Relaxed surfaces of Li11S16Sb3TaCs (P21)

Miller indices refer to the conventional cell with roughly a = 7.9 Å, b = 6.4 Å, c = 29.7 Å, beta = 94.0°. A slab's termination, or an adsorbate's site, needn't be the most stable one. Unless it was free, the lattice is the bulk crystal's, which may come from another functional.

A (210) slab (8 Cs, 88 Li, 128 S, 24 Sb and 8 Ta atoms), relaxed in r2SCAN+rVV10 with the first 94 atoms held:
256
Lattice="15.0483 0 0 -1.0897 29.6561 0 0 0 29.8688" pbc="T T F"
S 11.571 1 12.542
Li 4.752 5.525 12.489
S 4.111 0.992 12.646
S 7.777 2.059 12.698
S 0.301 2.255 12.683
Li 4.996 11.713 12.696
Ta 1.031 11.387 12.803
Li 8.51 11.164 12.852
Li 1.157 17.656 12.924
S 11.566 7.759 12.977
Cs 8.073 15.398 13.034
S 4.115 7.801 13.076
S 7.767 8.854 13.11
S 0.284 9.242 13.073
Ta 4.714 17.967 13.068
Li 12.163 18.186 13.094
Cs 12.03 13.931 13.262
Li 0.902 23.826 13.438
Li 8.462 23.859 13.49
Sb 4.688 24.875 13.524
Li 12.174 24.977 13.563
S 4.024 20.06 13.683
S 11.476 20.443 13.716
S 0.213 21.502 13.667
Li 1.992 0.983 13.849
S 7.791 21.542 13.779
Li 9.547 0.98 13.902
Sb 5.778 2.027 13.928
Li 13.26 2.135 13.964
S 4.007 27.047 14.073
S 11.486 27.239 14.115
S 0.233 28.311 14.088
Li 1.937 7.835 14.226
S 7.822 28.302 14.192
Li 13.261 8.887 14.346
Li 9.539 7.802 14.354
Sb 5.789 8.811 14.38
S 5.098 4.197 14.478
S 12.579 4.39 14.528
S 1.322 5.478 14.487
S 8.912 5.455 14.594
S 1.402 12.359 14.843
S 5.183 10.993 14.927
S 9.219 12.453 14.901
S 5.271 16.67 14.85
Sb 9.453 20.339 14.909
S 12.56 11.124 14.99
Li 1.94 20.261 14.968
Li 5.655 21.347 14.965
S 12.71 16.749 15.141
S 8.809 18.111 15.131
Li 13.26 21.313 15.09
S 1.17 17.97 15.23
Sb 9.49 27.124 15.344
Li 1.92 27.014 15.363
Li 5.698 28.17 15.385
Li 13.256 28.167 15.436
S 5.034 23.648 15.492
S 12.626 23.625 15.598
S 1.231 24.708 15.642
S 8.809 24.904 15.632
Sb 10.577 4.276 15.75
Li 3.007 4.171 15.764
Li 6.797 5.292 15.788
Li 14.349 5.324 15.845
S 6.119 0.8 15.897
S 13.708 0.791 16.001
S 9.898 2.055 16.039
S 2.326 1.859 16.054
Li 14.593 11.513 16.051
Li 3.059 10.964 16.208
Ta 10.628 11.187 16.159
S 6.115 7.559 16.332
Li 10.754 17.456 16.28
S 13.712 7.6 16.432
S 9.881 9.042 16.429
Cs 2.622 15.198 16.389
Ta 14.311 17.767 16.424
Li 6.711 17.985 16.449
S 2.316 8.654 16.466
Cs 6.579 13.73 16.618
Li 10.499 23.626 16.794
Li 3.011 23.659 16.845
Sb -0.763 24.675 16.88
Li 6.722 24.776 16.919
S 13.621 19.859 17.038
S 9.81 21.301 17.023
S 6.025 20.243 17.071
S 2.34 21.342 17.134
Li 11.589 0.783 17.204
Li 4.095 0.78 17.257
Sb 0.327 1.827 17.284
Li 7.808 1.934 17.319
S 13.604 26.846 17.428
Li 3.167 2.514 7.807
S 7.848 11.177 7.906
S 11.707 18.163 8.23
S 4.439 12.274 8.319
S 4.37 24.957 8.508
Sb 6.173 26.43 8.536
S 11.671 24.864 8.682
S 8.393 16.813 8.824
S 5.46 20.351 8.832
S 5.233 2.844 8.903
Sb 5.411 5.247 8.91
S 0.202 24.84 8.94
Li 13.484 26.394 8.95
Li 0.355 22.519 9.038
S 1.488 1.788 9.101
S 7.872 24.395 9.126
S 12.961 2.062 9.182
Li 7.546 21.79 9.208
S 9.239 1.565 9.349
Li 14.855 3.529 9.27
Ta 6.081 11.13 9.269
Li 7.216 18.814 9.406
Li 0.492 29.148 9.39
Cs 5.357 15.276 9.527
Cs 13.742 15.84 9.495
S 5.433 8.936 9.586
S 9.265 8.047 9.705
S 13.02 8.921 9.695
Ta 10.094 17.991 9.727
S 3.078 5.758 9.799
Li 2.329 25.424 9.771
Li 9.047 5.708 9.9
Li 8.918 11.762 9.893
Li 7.888 28.947 9.863
Sb 9.912 25.142 10.142
S 9.219 20.142 10.191
S 1.818 20.863 10.235
Li 13.404 24.044 10.24
Li 3.793 19.305 10.284
S 13.291 21.635 10.274
Li 7.178 2.407 10.357
Li 5.184 23.808 10.421
S 5.808 27.94 10.408
Li 14.717 1.149 10.54
Li 3.419 2.04 10.497
Sb 11.113 2.245 10.565
S 5.617 21.437 10.637
S 13.418 28.335 10.611
S 1.918 27.676 10.707
Li 13.141 11.031 10.838
S 9.474 27.355 10.781
S 6.756 5.426 10.911
Li 7.133 7.973 10.947
Sb 11.046 8.851 10.928
S 14.501 5.51 10.979
Li 3.669 9.154 11.1
S 10.572 4.462 11.19
S 6.863 12.249 11.234
S 3.097 4.342 11.318
Li 14.254 7.909 11.423
S 10.669 11.139 11.434
Li 11.012 21.432 11.417
S 10.898 16.8 11.533
Sb -0.129 20.553 11.54
S 2.938 11.375 11.608
S -0.397 12.655 11.57
S 3.116 17.104 11.684
S 6.502 18.063 11.711
S 14.29 18.327 11.779
Li 7.421 20.276 11.839
Li 3.454 21.642 11.89
S 10.417 23.839 12.043
Sb -0.008 27.288 11.998
Li 3.883 28.292 11.978
Li 11.258 28.387 11.981
S 3.016 23.985 12.131
Li 7.37 27.055 12.103
S 6.602 24.74 12.209
S -0.784 25.107 12.319
Li 12.277 5.487 12.43
Sb 0.901 4.464 12.453
Li 8.548 4.303 12.56
S 9.843 28.111 17.416
S 2.373 28.157 17.414
S 6.045 27.061 17.526
Li 11.502 7.587 17.626
Li 4.123 7.669 17.655
Sb 0.334 8.602 17.748
S 14.572 3.958 17.829
S 10.967 5.232 17.821
Li 7.836 8.788 17.768
S 7.185 4.24 17.923
S 3.457 5.283 17.916
S 11.009 12.15 18.173
S 3.635 12.09 18.269
S -0.223 16.521 18.253
S 7.433 16.533 18.345
Li 11.45 20.102 18.279
Sb 4.039 20.28 18.344
Li 7.876 21.123 18.343
S -0.388 10.73 18.364
S 7.196 11.005 18.428
Li 0.246 21.102 18.398
S 11.024 17.766 18.606
Li 0.325 28.041 18.637
Sb 4.012 27.079 18.721
S 3.675 18.016 18.8
S -0.319 23.444 18.845
Li 11.205 26.6 18.913
Li 7.81 28.026 18.923
Li 1.255 5.077 18.988
S 11.023 24.214 18.999
S 3.224 24.864 18.991
Sb 5.17 4.138 19.111
S 7.296 23.421 19.192
S 0.805 0.641 19.256
Li 12.264 3.574 19.25
Li 8.952 5.207 19.347
S 8.416 0.744 19.358
S 4.51 1.9 19.439
Li 1.336 18.028 19.354
S 12.17 1.161 19.481
Li 12.22 10.234 19.453
Ta 5.166 10.886 19.478
Li 6.013 18.06 19.543
S 0.876 7.377 19.686
Li 9.155 11.306 19.651
Ta 8.971 17.581 19.682
S 8.539 7.562 19.784
S 4.477 8.669 19.798
Li 5.016 23.627 19.795
S 12.259 7.804 19.869
Cs 12.14 14.856 20.022
Li 12.694 22.942 19.971
Li 1.061 25.005 20.047
Li 6.284 0.477 20.331
Li 3.259 6.537 20.283
S 7.921 19.536 20.304
S 4.288 21.398 20.379
Li 12.765 29.454 20.355
Li 2.332 2.12 20.461
S 0.324 19.852 20.474
Sb 9.165 24.415 20.526
S 9.108 26.776 20.546
Li 6.35 7.392 20.641
S 11.825 20.842 20.599
Li 13.963 6.46 20.705
Sb 13.211 18.987 20.725
Li 6.667 21.484 20.696
Sb 10.184 1.529 20.816
S 4.162 28.033 20.794
S 10.323 3.893 20.882
S 0.097 27.1 20.879
S 13.145 27.108 21.043
S 5.245 5.237 21.143
S 1.747 4.354 21.239
Cs 1.816 10.697 21.154
Sb 10.336 8.171 21.317
S 10.587 10.547 21.322
S 14.778 4.26 21.416
S 9.347 16.324 21.441
S 5.235 11.792 21.478

A (21-3) slab (8 Cs, 88 Li, 128 S, 24 Sb and 8 Ta atoms), relaxed in r2SCAN+rVV10 with the first 151 atoms held:
256
Lattice="15.0483 0 0 -2.3955 30.7496 0 0 0 32.3108" pbc="T T F"
S 10.828 25.969 12.445
Li 4.752 5.902 12.51
Li 12.249 5.852 12.467
S 1.402 13.13 12.496
S 9.219 13.238 12.52
S -0.417 24.918 12.65
Li 8.458 4.786 12.81
Sb 0.98 4.88 12.763
S 7.175 24.932 12.758
Li 0.203 22.571 12.905
S 5.183 11.867 13.023
S 12.56 12.011 13.039
Cs 2.622 16.319 13.028
Li 7.809 22.581 13.035
S 4.379 29.774 13.033
S 11.967 29.8 13.134
Sb 5.789 9.626 13.22
Li 13.261 9.687 13.163
Sb 4.001 21.601 13.182
Li 11.537 21.547 13.263
Li 1.937 8.654 13.394
S 8.153 28.574 13.433
S 0.583 28.77 13.41
Li 9.539 8.664 13.526
Sb 8.834 26.343 13.625
Li 1.271 26.452 13.629
Cs 6.579 15.007 13.724
S 7.777 2.696 13.841
S 0.301 2.876 13.763
Li -0.455 12.726 13.915
Li 5.047 25.324 13.887
Li 12.608 25.372 13.925
S 11.571 1.644 14.04
S 4.111 1.67 14.141
Ta 10.628 12.453 14.123
S 3.358 19.569 14.122
Li 3.059 12.258 14.242
S -0.18 18.115 14.328
S 10.767 19.468 14.261
Li 9.844 30.066 14.305
S 1.322 6.511 14.412
Li 2.353 30.08 14.354
S 8.912 6.525 14.522
S 7.259 18.285 14.576
Sb -1.413 29.064 14.609
Li 6.066 28.965 14.662
S 5.098 5.299 14.823
S 12.579 5.497 14.808
S 4.359 23.202 14.865
Sb 5.778 3.068 15.014
Li 13.26 3.181 15.013
S 11.937 23.277 14.957
S 9.881 10.514 15.081
S 2.316 10.16 15.242
Li 1.992 2.056 15.281
Li 9.547 2.07 15.332
S 0.573 22.218 15.257
Li 5.302 19.326 15.422
Li 1.26 19.881 15.408
S 8.17 21.845 15.351
S 6.115 9.082 15.475
Ta 8.86 19.667 15.456
S 13.712 9.154 15.556
S -2.093 27.06 15.607
Li 6.797 6.762 15.703
Li 14.349 6.811 15.746
S 10.999 14.04 15.733
S 5.377 26.878 15.681
S 3.768 14.147 15.757
S 9.179 25.828 15.886
Li 3.007 5.695 16.047
Sb 10.577 5.789 15.999
S 1.723 25.841 15.994
Li 9.8 23.481 16.141
S -0.268 12.776 16.259
S 7.109 12.921 16.276
Cs 12.219 17.228 16.264
Li 2.357 23.49 16.271
S -1.073 30.683 16.269
Li 7.81 10.596 16.399
Sb -1.45 22.51 16.418
S 6.516 30.709 16.371
Sb 0.337 10.535 16.457
Li 6.086 22.456 16.5
Li 11.534 9.563 16.63
S 10.18 29.679 16.646
S 2.702 29.484 16.669
Li 4.087 9.573 16.762
Sb 3.382 27.252 16.861
Li 10.868 27.361 16.865
S 9.898 3.785 16.999
Cs 1.127 15.916 16.961
S 2.326 3.605 17.078
Li -0.404 26.233 17.123
Li 9.142 13.635 17.151
Li 7.157 26.281 17.161
S 6.119 2.553 17.276
S 13.708 2.579 17.377
Ta 5.176 13.362 17.359
S 12.955 20.478 17.358
Li 6.788 0.225 17.541
Li 12.656 13.168 17.479
S 5.315 20.377 17.497
Li 14.346 0.239 17.59
S 10.919 7.42 17.648
S 9.417 19.024 17.565
S 3.461 7.434 17.758
S 1.808 19.194 17.812
Sb 8.184 29.973 17.845
Li 0.615 29.875 17.899
S 7.127 6.406 18.044
S -0.353 6.208 18.06
S -1.093 24.112 18.101
Li 7.808 4.09 18.249
S 6.486 24.186 18.193
Sb 0.327 3.977 18.25
S 4.43 11.424 18.317
Li 11.589 2.965 18.517
S 11.912 11.069 18.479
S 10.17 23.127 18.493
Li 4.095 2.979 18.568
Li 10.857 20.79 18.645
S 2.718 22.754 18.588
S 0.664 9.991 18.711
Li -0.149 20.235 18.658
Ta 3.409 20.576 18.692
S 8.26 10.063 18.792
S 7.504 27.969 18.844
Li 1.346 7.671 18.939
S -0.075 27.787 18.917
Li 8.898 7.72 18.982
S 5.548 14.949 18.969
S 13.365 15.056 18.993
S 3.728 26.737 19.122
Sb 5.126 6.699 19.236
S 11.32 26.75 19.23
Li 12.603 6.604 19.283
Li 4.349 24.39 19.378
S 10.92 0.843 19.506
S 9.329 13.685 19.495
S 1.657 13.83 19.512
Cs 6.768 18.137 19.5
Li 11.954 24.399 19.507
S 3.46 0.869 19.607
Li 2.359 11.505 19.635
Sb 9.934 11.444 19.693
Li 0.634 23.365 19.736
Sb 8.147 23.42 19.655
Li 6.083 10.472 19.866
S 12.299 30.393 19.905
S 4.729 30.588 19.882
S 7.88 21.314 8.397
S 11.443 19.995 8.874
Li 1.069 27.276 8.988
S 1.063 24.886 9.079
S 2.57 11.263 9.522
S -0.959 12.359 9.6
S 4.883 23.949 9.635
S 12.474 23.929 9.575
Li 6.037 22.035 9.696
Li 11.069 17.952 9.934
Sb 9.41 20.551 9.874
Li 12.802 21.637 9.917
S 2.303 29.083 9.919
S -1.344 27.544 9.968
S 5.864 27.892 10.043
Cs 11.135 10.643 10.192
Li 13.062 4.014 10.378
Sb -0.828 25.284 10.351
S 13.015 1.665 10.484
Li 2.473 9.133 10.587
Li 2.848 24.425 10.63
Li 5.994 25.627 10.702
S 9.392 0.834 10.826
Ta 0.72 11.61 10.812
S 8.758 18.401 10.803
Li 10.526 24.204 10.866
S 1.787 0.611 11.045
Li 0.186 29.21 11.077
S 14.408 5.71 11.312
Sb 3.936 28.202 11.304
S 10.589 4.361 11.443
Li 3.54 12.209 11.382
Li 7.185 29.302 11.369
S 2.955 4.614 11.515
Li 11.948 28.004 11.547
S 0.321 9.552 11.734
S 9.78 22.047 11.695
S 2.333 22.212 11.709
Sb 11.117 2.088 11.762
S 12.35 17.238 11.92
Li 14.822 1.262 12
Li 3.031 2.283 12.019
S 7.755 9.378 12.022
S 6.037 21.255 12.021
Li 7.476 1.064 12.137
S -1.479 20.722 12.134
S 4.126 8.247 12.267
Li 7.129 19.243 12.344
S 3.339 26.171 12.346
S 11.571 8.176 12.431
Li 10.059 17.812 12.645
Li 7.971 11.444 13.216
Ta 13.023 18.883 13.268
Li 5.352 28.359 19.863
Li 13.666 10.405 20.009
Li 9.21 26.966 20.207
Li 1.828 27.776 20.248
Sb -2.055 28.17 20.235
S 11.898 4.535 20.324
S 4.354 4.75 20.293
Li 8.803 1.414 20.439
S 0.663 3.483 20.514
Li 1.338 1.142 20.585
S 8.273 3.724 20.591
Ta -0.305 14.19 20.592
Li 6.928 13.646 20.718
Li 3.704 13.996 20.708
S 3.933 19.945 20.745
S 11.57 20.149 20.747
S 7.623 21.414 20.681
S 5.601 8.34 20.858
S 13.316 8.22 21.003
S -0.04 21.265 20.98
Sb 5.125 0.194 21.181
S 1.99 7.677 21.209
S 9.485 7.309 21.282
S 8.517 24.978 21.37
S 13.988 12.233 21.507
Li 6.121 3.738 21.55
Li 13.846 4.553 21.637
Li 2.031 5.287 21.565
Li 7.986 9.265 21.611
S 12.698 23.945 21.616
Sb 9.989 4.989 21.714
Ta 12.912 21.68 21.793
Li 3.601 9.229 21.851
S 10.232 10.881 21.918
S 6.851 11.498 21.874
Li 9.673 20.94 21.864
Li 11.255 8.712 21.965
S 3.069 11.558 21.995
S 2.21 28.942 22.193
S -0.21 15.634 22.298
Cs 11.356 14.296 22.4
S 5.251 14.636 22.403
Sb 0.029 7.793 22.54
Cs 1.453 18.495 22.507
Li 10.516 23.984 22.526
S 5.42 1.844 22.747
Li 0.776 11.359 22.836
Sb 5.045 12.392 23.182
S -0.039 5.634 23.385
S 10.815 21.865 23.788
S 0.156 9.441 24.125
S 12.778 21.223 24.076
